Relaxed structures from a DFT study of the aqueous cleavage of the In-Sb bond of InCl2(H2O)-SbH2 (a cluster model of InSb) by HCl; 3 further explicit waters, its parts already together

They can include metastable forms and fragments. Learned potentials proposed many of the starting structures.

The reactants' complex (3 Cl, 11 H, 1 In, 4 O and 1 Sb atoms, singlet), relaxed in B3LYP-D4 in a continuum of water:
20
pbc="F F F"
O -1.032 1.733 -0.091
In -0.443 0.88 1.917
Cl 2.008 0.541 1.451
Cl -0.358 3.061 3.033
Sb -2.12 -1.239 2.579
Cl -2.653 -0.394 -1.619
O 1.209 -2.129 -0.192
O 1.246 1.555 -1.611
O 0.237 -0.805 -2.135
H -0.255 1.85 -0.69
H -1.625 1.088 -0.567
H -1.243 -1.475 4.04
H -1.081 -2.329 1.749
H -0.766 -0.694 -1.984
H 0.497 -2.533 0.333
H 1.561 -1.417 0.383
H 1.93 1.454 -0.923
H 1.626 2.126 -2.298
H 0.607 -1.385 -1.356
H 0.654 0.111 -2.019

The products' complex (3 Cl, 11 H, 1 In, 4 O and 1 Sb atoms, singlet), relaxed in B3LYP-D4 in a continuum of water:
20
pbc="F F F"
O 0.991 -0.856 0.247
In -0.031 -0.466 -1.76
Cl -1.6 -2.293 -1.197
Cl -1.226 0.525 -3.688
Sb -1.863 -1.563 2.596
Cl 1.735 -1.728 -2.935
O 2.49 1.369 0.695
O -1.223 1.016 -0.41
O 1.315 1.399 -1.754
H 1.545 -0.097 0.557
H 0.373 -1.058 0.975
H -2.986 -0.463 1.9
H -2.946 -2.879 2.402
H -2.44 -1.233 4.18
H 2.211 2.037 1.343
H 3.451 1.287 0.8
H -1.686 0.595 0.336
H -1.911 1.502 -0.896
H 1.966 1.404 -2.476
H 1.835 1.499 -0.916

An intermediate (3 Cl, 11 H, 1 In, 4 O and 1 Sb atoms, singlet), relaxed in B3LYP-D4 in a continuum of water:
20
pbc="F F F"
O -0.475 1.374 1.742
In 0.701 -1.025 -1.783
Cl 2.285 -1.312 0.174
Cl 0.94 1.465 -2.191
Sb -1.908 -1.878 -1.282
Cl 2.137 -1.849 -3.606
O 1.927 1.843 0.914
O -1.776 1.866 -0.425
O -0.366 -1.179 2.064
H -0.478 0.363 1.908
H 0.486 1.604 1.464
H -2.021 -2.501 -2.881
H -1.303 -3.381 -0.706
H -2.362 1.122 -0.643
H 2.296 0.937 0.888
H 1.771 2.043 -0.03
H -1.05 1.554 0.91
H -1.055 1.812 -1.086
H 0.456 -1.408 1.584
H -0.208 -1.447 2.984

An intermediate (3 Cl, 11 H, 1 In, 4 O and 1 Sb atoms, singlet), relaxed in B3LYP-D4 in a continuum of water:
20
pbc="F F F"
O 1.829 0.502 -1.411
In -0.248 1.454 -0.96
Cl 0.932 3.614 -0.69
Cl -2.53 2.18 -0.19
Sb -1.088 -1.462 -0.998
Cl -0.667 1.587 -3.411
O 2.274 -0.909 0.866
O -2.107 0.031 2.195
O 0.261 0.933 1.218
H 2.133 -0.045 -0.643
H 2.514 1.177 -1.547
H -0.743 -2.445 -2.337
H -2.737 -1.833 -0.863
H -0.519 -2.506 0.213
H 3.117 -0.88 1.344
H 2.016 -1.844 0.842
H -2.294 -0.889 1.951
H -2.582 0.565 1.528
H -0.531 0.523 1.656
H 0.97 0.247 1.236

An intermediate (3 Cl, 11 H, 1 In, 4 O and 1 Sb atoms, singlet), relaxed in B3LYP-D4 in a continuum of water:
20
pbc="F F F"
O -1.006 -0.839 0.915
In -0.709 0.455 -0.987
Cl -2.893 -0.41 -1.764
Cl -0.051 1.809 -2.951
Sb -1.651 2.679 0.665
Cl 1.679 -0.826 2.474
O 1.771 -2.728 -0.025
O 1.383 0.826 -0.102
O 0.35 -1.361 -1.781
H -1.209 -1.765 0.7
H -0.201 -0.875 1.496
H -0.476 3.677 1.355
H -2.636 3.845 -0.055
H -2.572 2.319 2.034
H 2.685 -2.856 -0.322
H 1.841 -2.191 0.799
H 1.516 1.769 0.092
H 1.539 0.354 0.76
H 0.892 -1.881 -1.108
H -0.252 -2.001 -2.195
